Relaxed point defects in YF3 (Pnma)

Each is one defect in a periodic cell, named by the atoms that it adds and removes. Nearby atoms may have rearranged, and its site needn't be the most stable one. Unless it was free, the lattice is the bulk crystal's, which may come from another functional.

One interstitial S atom (F72SY24, charge +4), loosely relaxed in r2SCAN:
97
Lattice="6.3779 -6.8623 4.3746 -6.3779 -6.8623 -4.3746 6.3779 0 -8.7491" pbc="T T T"
F 1.982 -6.216 -11.625
Y 2.231 -8.516 -10.876
Y 5.396 -8.419 -9.299
F 1.092 -7.259 -9.327
F 2.86 -5.048 -9.276
Y 5.553 -1.753 -9.006
F 5.535 -13.165 -8.273
F -1.047 -6.425 -8.275
F 3.466 -8.573 -8.208
F 5.261 -6.454 -8.18
Y 0.904 -5.301 -8.243
F 5.239 -3.891 -8.224
F 5.123 -10.626 -8.123
F 8.574 -10.456 -7.216
F 2.34 -10.735 -7.052
F 6.55 -8.682 -7.104
F 8.46 -6.398 -7.064
F 2.172 -3.833 -7.141
F 8.439 -3.834 -7.145
Y 3.874 -12.332 -7.025
F 0.19 -8.474 -6.974
F 2.289 -6.45 -7.038
F 6.429 -1.732 -6.93
S 6.387 -10.341 -6.707
Y 4.111 -5.173 -6.676
Y 2.325 -8.564 -6.29
Y 8.916 -8.362 -6.237
F -0.098 -5.222 -6.151
F 6.298 -5.128 -6.192
Y 2.406 -1.797 -6.154
F -2.164 -7.259 -6.118
F 4.27 -0.501 -6.097
F 6.025 -11.955 -5.979
F 5.009 -9.899 -5.979
F 4.274 -3.034 -5.997
F 4.301 -7.454 -5.859
F 7.207 -9.978 -5.271
F 1.018 -9.87 -4.97
F 7.241 -7.487 -4.904
F 1.086 -7.287 -4.886
F 7.535 -2.942 -4.886
F 3.102 -11.983 -4.774
F 9.417 -5.266 -4.792
F -3.11 -5.04 -4.797
F 1.094 -3.038 -4.813
Y -0.849 -8.519 -4.725
F 3.035 -5.135 -4.697
Y 5.585 -1.72 -4.642
Y 0.819 -11.979 -4.202
F 3.169 -8.835 -4.052
F -3.049 -8.571 -4.075
Y 7.223 -5.06 -4.148
F -1.094 -10.675 -3.954
F 9.682 -8.47 -4.028
Y 5.281 -8.343 -3.982
Y 0.811 -5.183 -4.025
F 3.36 -1.685 -4.005
F 5.306 -6.19 -3.943
F -1.093 -6.433 -3.838
F -1.044 -3.826 -3.827
F 5.378 -3.781 -3.841
F 5.497 -10.666 -3.738
F 2.16 -6.471 -2.66
F 8.377 -6.525 -2.736
F 2.111 -3.899 -2.654
F 2.055 -10.763 -2.588
F 0.088 -8.534 -2.607
F 2.02 -13.163 -2.478
Y 4.08 -11.992 -2.535
Y -2.413 -5.063 -2.488
F 0.132 -1.671 -2.547
F 6.639 -8.6 -2.369
Y 4.027 -5.074 -2.437
F -0.273 -11.986 -2.013
F 4.362 -7.402 -1.99
Y 2.356 -1.764 -1.974
Y 2.294 -8.579 -1.859
F 6.292 -5.129 -1.884
F -0.216 -5.208 -1.795
F -2.253 -9.83 -1.698
F 4.265 -9.81 -1.745
F -2.358 -7.208 -1.72
F 4.262 -2.958 -1.737
F -2.115 -2.913 -1.68
F 1.003 -3.043 -0.555
F 0.836 -9.889 -0.55
F 0.992 -7.316 -0.492
F 1.115 -0.616 -0.475
Y 1.132 -12.156 -0.391
F 7.516 -7.295 -0.391
F 3.005 -5.173 -0.405
Y 5.567 -8.58 -0.206
Y 0.77 -5.134 0.239
F 3.334 -8.43 0.301
F 5.26 -6.386 0.321
Y 3.952 -5.069 1.739
F 4.358 -7.185 2.67

One interstitial S atom (F72SY24, charge -1, atomic moments summing to 0.7 μB), loosely relaxed in r2SCAN:
97
Lattice="6.3779 -6.8623 4.3746 -6.3779 -6.8623 -4.3746 6.3779 0 -8.7491" pbc="T T T"
F 2.077 -6.326 -11.457
Y 2.293 -8.555 -10.729
F 2.024 -3.896 -9.904
Y 5.466 -8.556 -9.279
F 1.029 -7.276 -9.336
Y 5.631 -1.695 -9.036
F 3.341 -5.509 -8.942
F 3.298 -8.577 -8.459
Y 0.901 -5.151 -8.539
F 5.242 -10.754 -8.36
F -1.055 -6.4 -8.316
F 5.345 -3.866 -8.235
F 5.439 -6.528 -8.145
F 2.098 -10.731 -7.155
F 2.047 -6.475 -7.077
F 8.538 -6.426 -7.126
F 2.169 -3.996 -7.07
F 8.463 -3.852 -7.106
F 0.102 -8.578 -7.015
F 6.487 -1.698 -6.96
Y 4 -12.014 -6.897
S 6.42 -8.883 -6.873
Y 4.045 -5.193 -6.817
Y 2.31 -8.584 -6.358
F 6.161 -11.921 -6.206
F -0.2 -5.148 -6.197
F 6.211 -5.047 -6.198
Y 8.872 -8.602 -6.111
F -2.105 -7.314 -6.147
F 4.171 -2.979 -6.079
F 4.136 -0.435 -6.08
F 4.152 -7.289 -5.969
F 4.063 -9.917 -5.931
F 7.32 -7.083 -5.067
F 1.017 -9.851 -4.979
F -3.424 -5.364 -5.031
F 1.013 -3.006 -4.97
F -5.292 -7.283 -4.918
F 1.004 -7.292 -4.939
F 7.393 -2.949 -4.937
F 3.032 -12.036 -4.82
F 3.011 -5.137 -4.75
F 9.409 -5.142 -4.81
Y -0.866 -8.548 -4.72
Y 5.46 -1.691 -4.704
Y 5.409 -8.503 -4.417
Y 0.828 -12.01 -4.175
F 7.517 -9.185 -4.071
Y 0.773 -5.142 -4.148
Y 7.17 -5.087 -4.146
F -3.079 -8.54 -4.048
F 3.219 -8.54 -3.952
F 9.875 -8.514 -3.996
F 3.334 -1.737 -3.981
F -1.059 -10.703 -3.889
F 5.406 -10.694 -3.863
F -1.123 -6.391 -3.876
F 5.269 -3.824 -3.885
F 11.758 -6.423 -3.846
F 5.253 -6.346 -3.847
F -1.079 -3.856 -3.839
F 2.12 -13.312 -2.814
F 2.122 -10.717 -2.819
F 8.442 -6.444 -2.808
F 0.098 -8.513 -2.674
F 2.057 -6.394 -2.742
F 2.07 -3.837 -2.747
Y 4.011 -12.011 -2.556
F 0.163 -1.684 -2.584
Y 3.953 -5.111 -2.488
Y -2.412 -5.079 -2.375
F 6.218 -8.392 -2.318
Y 8.591 -8.616 -2.081
Y 2.354 -1.687 -1.97
F -0.147 -12.037 -1.881
Y 2.318 -8.563 -1.924
F -2.203 -9.856 -1.79
F -2.201 -7.295 -1.797
F -0.195 -5.166 -1.78
F 6.195 -5.12 -1.845
F 4.114 -7.237 -1.656
F -1.999 -2.967 -1.67
F 4.205 -3.003 -1.679
F 4.156 -9.864 -1.64
F 0.919 -9.876 -0.758
F 1.041 -7.296 -0.598
F 7.46 -7.297 -0.545
F 1.084 -2.994 -0.547
F 3.027 -5.101 -0.401
Y 5.481 -8.557 -0.223
Y 0.864 -11.96 0.162
Y 0.828 -5.161 0.258
F 3.368 -8.424 0.463
F 5.316 -6.396 0.463
F 2.466 -10.627 1.02
Y 4.006 -5.148 1.857
F 4.329 -7.242 2.712

One interstitial S atom (F72SY24, charge +1, atomic moments summing to 0.7 μB), loosely relaxed in r2SCAN:
97
Lattice="6.3779 -6.8623 4.3746 -6.3779 -6.8623 -4.3746 6.3779 0 -8.7491" pbc="T T T"
F 2.16 -6.453 -11.521
Y 2.338 -8.599 -10.696
F 2.487 -4.885 -9.525
F 1.071 -7.239 -9.23
Y 5.58 -8.704 -9.109
Y 5.517 -1.731 -9.015
S 3.92 -5.651 -8.884
F 3.373 -8.508 -8.39
Y 0.677 -5.108 -8.281
F 5.318 -10.754 -8.216
F 5.452 -6.515 -8.223
F -1.124 -6.421 -8.187
F 5.396 -3.888 -8.09
F 8.482 -10.664 -7.245
F 2.16 -10.696 -7.103
F 8.517 -6.447 -7.123
F 2.261 -3.89 -7.056
F 8.508 -3.878 -7.108
F 6.519 -8.595 -6.989
F 2.082 -6.366 -6.961
F 0.129 -8.548 -6.935
F 6.519 -1.681 -6.936
Y 4.034 -11.996 -6.797
Y 8.699 -8.591 -6.304
Y 2.345 -8.541 -6.3
Y 4.168 -5.042 -6.309
Y 2.345 -1.689 -6.297
F 6.359 -5.18 -6.16
F 6.2 -12.007 -6.111
F 4.257 -7.267 -6.05
F -0.208 -5.102 -6.148
F 4.237 -9.826 -6.047
F -2.179 -7.288 -6.041
F 4.275 -2.878 -6.007
F 4.23 -0.399 -6.006
F 1.04 -9.855 -4.941
F 7.364 -9.841 -4.854
F -5.363 -7.308 -4.91
F 1.05 -7.29 -4.85
F 7.431 -7.296 -4.898
F 1.086 -3.009 -4.902
F 7.437 -2.97 -4.887
F 3.022 -12.005 -4.758
F -3.385 -5.16 -4.825
F 9.424 -5.168 -4.766
Y -0.852 -8.587 -4.664
Y 5.529 -8.564 -4.653
Y 5.56 -1.655 -4.62
F 2.996 -5.122 -4.549
Y 0.814 -11.994 -4.122
Y 7.263 -5.137 -4.082
F -3.082 -8.625 -4.038
F 9.701 -8.598 -3.988
F 3.314 -8.537 -4.014
Y 0.815 -5.146 -4.042
F 5.289 -3.895 -3.956
F 3.324 -1.709 -3.978
F -1.067 -10.731 -3.859
F -1.074 -6.413 -3.942
F 5.293 -6.38 -3.918
F -1.048 -3.826 -3.918
F 5.221 -10.696 -3.833
F 11.665 -6.449 -3.833
F 2.105 -10.709 -2.761
Y -2.381 -5.102 -2.751
F 2.075 -13.288 -2.721
F 8.52 -6.418 -2.707
F 0.15 -8.609 -2.602
F 6.506 -8.586 -2.568
F 2.126 -6.412 -2.639
F 2.112 -3.866 -2.628
F 0.117 -1.735 -2.587
Y 3.936 -12.004 -2.485
Y 4.045 -5.136 -2.409
Y 2.359 -8.575 -1.94
F -0.142 -5.151 -1.88
F 6.255 -5.132 -1.851
Y 2.33 -1.711 -1.927
F -0.169 -12.026 -1.797
F -2.07 -7.456 -1.833
F -2.168 -9.938 -1.651
F 4.205 -9.863 -1.661
F 4.27 -7.291 -1.7
F 4.274 -2.993 -1.71
F -2.162 -3.078 -1.645
F 1.049 -9.921 -0.604
F 1.064 -7.334 -0.544
F 7.428 -7.281 -0.546
F 1.023 -2.996 -0.523
F 3.099 -5.142 -0.368
Y 5.549 -8.555 -0.302
Y 0.935 -5.134 0.198
Y 0.778 -12.05 0.274
F 3.351 -8.566 0.382
F 5.321 -6.427 0.506
Y 4.026 -5.185 1.927
F 4.232 -7.337 2.708

One interstitial S atom (F72SY24, charge +3, atomic moments summing to 0.8 μB), loosely relaxed in r2SCAN:
97
Lattice="6.3779 -6.8623 4.3746 -6.3779 -6.8623 -4.3746 6.3779 0 -8.7491" pbc="T T T"
F 2.03 -6.269 -11.58
Y 2.279 -8.536 -10.788
Y 5.446 -8.405 -9.281
F 1.085 -7.274 -9.303
F 2.967 -5.116 -9.202
Y 5.558 -1.714 -8.992
F 3.404 -8.572 -8.328
F -1.042 -6.437 -8.27
Y 0.913 -5.287 -8.271
F 5.494 -13.114 -8.239
F 5.284 -6.428 -8.233
F 5.285 -3.859 -8.223
F 5.238 -10.586 -8.056
F 2.121 -10.765 -7.109
F 6.607 -8.61 -7.134
F 8.492 -6.391 -7.052
F 2.169 -3.848 -7.119
F 8.471 -3.831 -7.126
F 0.181 -8.535 -6.978
F 2.262 -6.47 -7.04
Y 3.837 -12.178 -6.916
F 6.471 -1.693 -6.938
Y 4.086 -5.159 -6.758
S 6.378 -10.318 -6.634
Y 2.367 -8.612 -6.3
Y 8.911 -8.4 -6.244
F -0.098 -5.2 -6.186
F 6.271 -5.148 -6.215
Y 2.383 -1.763 -6.209
F -2.147 -7.277 -6.115
F 4.253 -0.455 -6.109
F 6.08 -11.996 -6.015
F 4.329 -7.401 -5.954
F 4.27 -3.008 -6.031
F 4.195 -9.978 -5.884
F 7.447 -9.975 -5.131
F 1.051 -9.868 -4.926
F 7.267 -7.442 -4.938
F 1.07 -7.285 -4.926
F 1.085 -3.028 -4.871
F 7.467 -2.978 -4.931
F 9.436 -5.203 -4.757
F -3.123 -5.104 -4.804
F 3.033 -12.078 -4.744
Y -0.832 -8.531 -4.722
F 3.053 -5.147 -4.74
Y 5.568 -1.729 -4.647
Y 0.804 -11.987 -4.16
Y 5.303 -8.467 -4.205
Y 7.196 -5.122 -4.167
Y 0.832 -5.174 -4.062
F -3.051 -8.56 -4.047
F 3.151 -8.607 -3.971
F 9.687 -8.501 -4.031
F 3.341 -1.681 -4.025
F -1.084 -10.672 -3.915
F -1.062 -6.423 -3.857
F 5.297 -6.304 -3.88
F 5.345 -3.835 -3.867
F 5.476 -10.708 -3.817
F -1.037 -3.832 -3.846
F 8.397 -6.511 -2.75
F 2.141 -6.433 -2.668
F 2.125 -3.878 -2.693
F 2.093 -10.743 -2.622
F 0.101 -8.507 -2.595
F 0.142 -1.683 -2.572
F 2.043 -13.187 -2.527
Y 4.06 -12.006 -2.543
F 6.593 -8.589 -2.466
Y -2.358 -5.085 -2.479
Y 4.023 -5.105 -2.437
F -0.23 -11.976 -1.952
Y 2.355 -1.75 -1.97
Y 2.327 -8.558 -1.862
F 4.324 -7.369 -1.852
F 4.274 -9.831 -1.752
F -2.284 -7.227 -1.752
F -0.18 -5.182 -1.798
F 6.241 -5.144 -1.837
F -2.187 -9.848 -1.674
F 4.256 -2.97 -1.722
F -2.1 -2.929 -1.669
F 0.881 -9.864 -0.573
F 1.038 -7.28 -0.5
F 1.027 -3.013 -0.549
F 1.093 -0.556 -0.511
F 7.483 -7.295 -0.449
F 3.031 -5.157 -0.382
Y 1.104 -12.117 -0.257
Y 5.572 -8.574 -0.249
Y 0.802 -5.114 0.241
F 3.346 -8.47 0.339
F 5.274 -6.4 0.413
F 2.247 -10.547 1.472
Y 3.981 -5.078 1.796
F 4.35 -7.193 2.711

One interstitial C atom (CF72Y24, charge +2), loosely relaxed in r2SCAN:
97
Lattice="6.3779 -6.8623 4.3746 -6.3779 -6.8623 -4.3746 6.3779 0 -8.7491" pbc="T T T"
F 1.892 -6.46 -11.439
Y 2.333 -8.609 -10.649
F 1.065 -7.281 -9.179
Y 5.543 -8.57 -9.028
F 2.931 -5.146 -8.973
Y 5.543 -1.724 -9.029
Y 0.7 -5.147 -8.422
F 3.335 -8.545 -8.348
F 5.391 -6.397 -8.337
F 5.392 -3.896 -8.336
F 5.321 -10.722 -8.23
F -1.125 -6.454 -8.185
F 2.147 -10.727 -7.084
F 8.269 -10.697 -7.064
F 8.562 -6.431 -7.094
F 8.562 -3.864 -7.093
F 6.539 -8.545 -6.969
F 6.541 -1.751 -6.97
F 0.141 -8.572 -6.924
Y 4.183 -5.147 -6.941
Y 4.032 -12.01 -6.81
F 2.117 -6.348 -6.845
F 2.117 -3.946 -6.845
Y 2.367 -8.621 -6.291
Y 8.711 -8.547 -6.274
Y 2.367 -1.672 -6.291
F -0.217 -5.147 -6.202
F 6.329 -5.147 -6.242
F 6.162 -12.01 -6.085
F 4.301 -7.301 -6.108
F 4.3 -2.993 -6.108
F 4.261 -9.861 -6.042
F 4.262 -0.434 -6.043
F -2.155 -7.26 -5.94
F 1.067 -9.863 -4.883
F 0.946 -7.318 -4.877
F 7.46 -7.292 -4.91
F 0.947 -2.975 -4.876
F 7.46 -3.002 -4.91
F 7.442 -9.876 -4.805
Y 1.54 -5.147 -4.823
F 3.648 -5.148 -4.802
F 9.445 -5.147 -4.764
F 3.043 -12.01 -4.739
Y -0.857 -8.648 -4.676
F -3.388 -5.146 -4.652
Y 5.554 -1.725 -4.65
Y 5.554 -8.57 -4.65
Y 0.849 -12.009 -4.115
Y 7.249 -5.147 -4.096
F 3.325 -8.572 -4.04
F 9.713 -8.612 -3.973
F 3.325 -1.722 -4.04
F -1.061 -10.734 -3.857
F -3.027 -8.545 -3.934
F 11.699 -6.434 -3.855
F 5.254 -10.702 -3.81
F 5.43 -6.476 -3.775
F 5.429 -3.819 -3.776
F -1.167 -6.232 -3.647
F -1.168 -4.061 -3.649
C -0.278 -5.146 -3.334
F 2.261 -6.398 -2.925
F 2.263 -3.896 -2.925
F 2.115 -13.302 -2.697
F 2.114 -10.714 -2.698
F 8.524 -6.429 -2.709
F 0.067 -8.492 -2.585
F 0.068 -1.8 -2.585
F 6.519 -8.584 -2.549
Y 3.954 -12.009 -2.449
Y 4.113 -5.148 -2.423
Y -2.815 -5.147 -2.299
Y 2.328 -8.544 -1.989
Y 2.328 -1.749 -1.99
F -0.134 -12.009 -1.853
F -0.364 -5.145 -1.941
F 6.281 -5.147 -1.768
F -2.117 -9.838 -1.651
F 4.21 -7.31 -1.659
F 4.209 -2.983 -1.66
F 4.222 -9.896 -1.566
F -2.265 -7.213 -1.628
F -2.264 -3.08 -1.629
F 1.033 -9.816 -0.578
F 1.092 -7.206 -0.63
F 1.094 -3.087 -0.63
F 1.034 -0.477 -0.577
F 7.445 -7.293 -0.508
F 3.073 -5.146 -0.402
Y 5.52 -8.508 -0.301
Y 0.754 -12.009 0.171
Y 0.952 -5.147 0.325
F 3.35 -8.611 0.441
F 5.317 -6.421 0.517
Y 4.056 -5.148 1.943
F 4.26 -7.32 2.724

One interstitial C atom (CF72Y24, charge +4), loosely relaxed in r2SCAN:
97
Lattice="6.3779 -6.8623 4.3746 -6.3779 -6.8623 -4.3746 6.3779 0 -8.7491" pbc="T T T"
F 1.896 -6.246 -11.599
Y 2.136 -8.489 -10.986
F 3.59 -6.954 -10.169
F 1.074 -7.33 -9.34
F 2.881 -4.813 -9.277
Y 5.462 -1.724 -8.995
Y 0.852 -5.205 -8.459
F 4.55 -8.951 -8.254
F 5.366 -6.477 -8.253
F 5.233 -3.898 -8.267
F 5.461 -13.161 -8.248
F -1.034 -6.513 -8.161
C 5.736 -9.484 -8.037
F 5.647 -10.776 -7.791
F 2.327 -6.586 -7.231
F 2.286 -10.68 -7.105
F 6.366 -8.791 -7.108
F 8.473 -6.433 -7.069
F 8.533 -3.824 -7.108
F 2.115 -3.946 -7.013
F 0.228 -8.664 -6.933
F 6.348 -1.786 -6.945
Y 4.07 -5.173 -6.771
Y 4.012 -12.163 -6.656
Y 8.783 -8.498 -6.211
F 6.292 -5.1 -6.218
Y 2.379 -1.783 -6.227
Y 2.409 -8.611 -6.137
F -2.145 -7.334 -6.094
F -0.132 -5.251 -6.113
F 4.34 -7.381 -5.977
F 4.24 -3.053 -5.999
F 4.236 -0.511 -6.019
F 6.047 -12.096 -5.902
F 4.313 -9.914 -5.918
F 7.343 -9.818 -5.035
F 7.338 -7.306 -5.006
F 1.151 -9.945 -4.869
Y -0.815 -8.683 -4.868
F 1.037 -7.297 -4.948
F 7.577 -2.94 -4.927
F 9.538 -5.041 -4.785
F 1.082 -3.019 -4.819
F -3.065 -5.28 -4.725
F 3.077 -5.202 -4.738
F 3.026 -12.009 -4.557
Y 5.582 -1.758 -4.624
Y 5.526 -8.586 -4.385
F -3.066 -8.593 -4.164
Y 0.785 -12.022 -4.109
Y 0.885 -5.171 -4.138
Y 7.302 -5.101 -4.129
F 9.641 -8.586 -4.005
F 3.327 -1.728 -3.984
F -1.09 -10.71 -3.935
F 3.307 -8.647 -3.929
F 5.413 -3.889 -3.883
F 5.383 -6.401 -3.835
F -1 -3.943 -3.787
F 5.392 -10.74 -3.716
F -1.114 -6.727 -3.562
F 0.472 -8.689 -2.796
F 2.145 -6.481 -2.722
F 8.512 -6.455 -2.722
F 2.083 -3.957 -2.663
Y 4.098 -12.057 -2.463
F 6.581 -8.579 -2.453
Y 4.069 -5.166 -2.482
Y -2.604 -4.926 -2.534
F 0.108 -1.708 -2.515
F 1.957 -13.185 -2.412
F 1.996 -10.748 -2.119
Y 2.328 -1.812 -1.975
F -2.118 -9.365 -1.883
Y 2.554 -8.537 -1.854
F -0.33 -11.816 -1.84
F 6.287 -5.126 -1.791
F 4.246 -3.038 -1.794
F -2.175 -2.915 -1.754
F 4.372 -7.305 -1.694
F -0.305 -5.341 -1.732
F 4.33 -9.885 -1.624
Y -0.793 -7.533 -1.501
F 1.169 -7.271 -0.541
F 0.983 -3.058 -0.526
F 0.103 -9.454 -0.419
F 7.504 -7.296 -0.411
F 3.04 -5.169 -0.381
F 1.076 -0.661 -0.42
Y 1.096 -12.227 -0.285
Y 5.6 -8.586 -0.198
Y 0.83 -5.085 0.343
F 3.338 -8.546 0.371
F 5.321 -6.435 0.549
F 1.942 -10.537 1.205
Y 3.96 -5.12 1.829
F 4.235 -7.232 2.753

One interstitial C atom (CF72Y24), loosely relaxed in r2SCAN:
97
Lattice="6.3779 -6.8623 4.3746 -6.3779 -6.8623 -4.3746 6.3779 0 -8.7491" pbc="T T T"
F 2.178 -6.406 -11.448
Y 2.366 -8.568 -10.66
F 1.085 -7.286 -9.271
Y 5.554 -8.588 -9.005
F 3.056 -5.148 -9.039
Y 5.555 -1.709 -9.005
F 3.331 -8.585 -8.351
Y 0.875 -5.147 -8.444
F -1.023 -6.446 -8.267
F 5.241 -10.709 -8.179
F 5.344 -6.425 -8.222
F 5.344 -3.87 -8.221
F 8.557 -10.753 -7.075
F 2.097 -10.719 -7.101
F 2.167 -6.437 -7.068
F 8.534 -6.438 -7.073
F 2.167 -3.859 -7.068
F 8.534 -3.859 -7.073
F 0.136 -8.561 -6.957
F 6.518 -8.606 -6.927
F 6.517 -1.69 -6.926
Y 3.943 -12.009 -6.833
Y 4.051 -5.147 -6.812
Y 2.352 -8.577 -6.293
Y 8.743 -8.59 -6.285
F -0.038 -5.147 -6.263
Y 2.351 -1.718 -6.293
F 6.255 -5.148 -6.177
F 6.192 -12.01 -6.147
F 4.211 -9.87 -6.014
F -2.146 -7.276 -6.002
F 4.265 -7.302 -6.041
F 4.265 -2.994 -6.04
F 4.21 -0.425 -6.014
F 1.037 -9.865 -4.93
F 7.463 -9.871 -4.897
F -5.345 -7.27 -4.851
F 1.083 -7.309 -4.913
F 7.433 -7.296 -4.911
F 1.083 -2.986 -4.913
F 7.433 -2.998 -4.911
F 2.995 -12.009 -4.824
F 3.076 -5.147 -4.756
Y 5.552 -8.57 -4.655
F 9.409 -5.148 -4.746
Y 5.551 -1.726 -4.655
Y -0.82 -8.589 -4.633
C -2.518 -5.147 -4.639
Y 0.817 -12.01 -4.093
Y 0.878 -5.147 -4.134
Y 7.195 -5.147 -4.106
F -3.027 -8.559 -3.966
F 3.355 -8.567 -3.974
F 9.709 -8.572 -3.976
F 3.356 -1.729 -3.973
F 5.356 -10.711 -3.893
F -1.052 -10.729 -3.821
F 5.323 -6.431 -3.841
F 11.619 -6.448 -3.804
F 5.323 -3.865 -3.841
F -0.896 -6.511 -3.698
F -0.895 -3.784 -3.697
F 2.143 -13.336 -2.807
F 2.144 -10.683 -2.806
F 2.151 -6.437 -2.72
F 8.474 -6.437 -2.726
F 2.151 -3.857 -2.72
Y 4.077 -12.009 -2.617
F 6.515 -8.596 -2.583
F 0.16 -8.628 -2.546
F 0.16 -1.667 -2.546
Y 4.027 -5.148 -2.441
Y -2.222 -5.148 -2.25
Y 2.353 -8.589 -1.912
Y 2.353 -1.706 -1.912
F 6.222 -5.148 -1.788
F -0.177 -12.01 -1.712
F -0.026 -5.148 -1.734
F -2.13 -9.862 -1.641
F 4.234 -9.881 -1.628
F -2.12 -7.323 -1.611
F 4.244 -7.302 -1.64
F -2.121 -2.974 -1.61
F 4.244 -2.994 -1.64
F 2.52 -12.012 -0.762
F 7.415 -7.292 -0.556
F 1.032 -9.888 -0.477
F 1.078 -7.316 -0.503
F 1.079 -2.98 -0.503
F 3.062 -5.148 -0.374
Y 5.558 -8.569 -0.259
Y 0.878 -5.148 0.305
F 3.35 -8.6 0.408
Y 0.679 -12.009 0.463
F 5.326 -6.429 0.554
Y 4.045 -5.148 1.949
F 4.248 -7.298 2.734

One interstitial C atom (CF72Y24, charge -2), loosely relaxed in r2SCAN:
97
Lattice="6.3779 -6.8623 4.3746 -6.3779 -6.8623 -4.3746 6.3779 0 -8.7491" pbc="T T T"
F 2.044 -6.371 -11.376
Y 2.335 -8.554 -10.711
F 1.052 -7.296 -9.263
Y 5.551 -8.547 -9.051
F 3.091 -5.136 -9.126
Y 5.53 -1.691 -9.012
Y 0.908 -5.11 -8.511
F 3.365 -8.583 -8.364
F 5.281 -10.689 -8.231
F -0.988 -6.378 -8.194
F 5.346 -6.441 -8.175
F 5.316 -3.859 -8.175
F 2.166 -10.694 -7.14
F 2.222 -6.437 -7.125
F 8.523 -6.429 -7.094
F 2.26 -3.795 -7.124
F 8.478 -10.668 -7.045
F 6.533 -8.582 -6.956
F 8.436 -3.922 -7.006
F 6.52 -1.694 -6.959
F 0.242 -8.558 -6.938
Y 4.012 -11.996 -6.824
Y 4.049 -5.13 -6.808
Y -2.1 -5.251 -6.476
F -2.102 -7.58 -6.356
Y 2.441 -8.576 -6.303
Y 8.736 -8.55 -6.294
F 0.197 -4.986 -6.349
F 6.209 -11.956 -6.176
Y 2.392 -1.701 -6.25
F 6.232 -5.153 -6.137
F 4.278 -9.86 -6.014
F 4.296 -7.298 -5.998
F 4.321 -2.961 -6.016
F 4.273 -0.4 -5.99
F 2.97 -12.002 -4.896
F 1.147 -9.847 -4.908
F 7.464 -9.82 -4.875
F 1.297 -7.324 -4.895
F 7.437 -7.273 -4.915
F 1.072 -2.951 -4.91
F 7.421 -2.958 -4.902
F -5.326 -7.281 -4.844
F 9.435 -5.137 -4.778
Y -0.714 -8.469 -4.722
F 3.129 -5.125 -4.734
Y 5.571 -8.592 -4.596
Y 5.533 -1.676 -4.572
C -1.168 -6.167 -4.377
F -3.384 -8.978 -4.061
Y 0.791 -5.176 -4.099
Y 7.23 -5.128 -4.095
F 3.28 -1.776 -4.051
Y 0.931 -11.962 -4.026
F 9.731 -8.507 -3.957
F -2.39 -6.991 -4.012
F 3.429 -8.573 -3.917
F -0.972 -10.692 -3.805
F 5.345 -10.712 -3.812
F 5.359 -6.421 -3.818
F 11.671 -6.418 -3.826
F 5.359 -3.842 -3.825
F -0.936 -3.579 -3.631
F 2.234 -10.692 -2.7
F 2.164 -6.43 -2.675
F 8.533 -6.434 -2.748
F 2.132 -3.875 -2.691
F 2.233 -13.257 -2.642
F 0.184 -8.535 -2.579
F 6.57 -8.523 -2.559
Y -2.294 -5.11 -2.56
Y 4.04 -5.14 -2.455
F 0.176 -1.55 -2.544
Y 2.4 -8.601 -1.892
Y 2.339 -1.762 -1.88
F -0.15 -11.998 -1.755
F 6.289 -5.133 -1.795
F -2.153 -9.831 -1.691
F -0.161 -5.197 -1.734
F 4.347 -9.849 -1.57
F -2.139 -7.277 -1.618
F 4.269 -7.271 -1.634
F 4.288 -3.082 -1.645
F -2.169 -2.955 -1.595
F 0.904 -3.054 -0.608
F 1.022 -9.835 -0.529
F 1.079 -7.293 -0.509
F 7.486 -7.239 -0.501
F 2.849 -11.797 -0.374
F 3.055 -5.128 -0.349
Y 5.601 -8.494 -0.246
Y 0.792 -11.977 0.329
Y 0.825 -5.147 0.278
F 3.335 -8.549 0.392
F 5.352 -6.366 0.527
Y 4.034 -5.098 1.88
F 4.252 -7.255 2.702
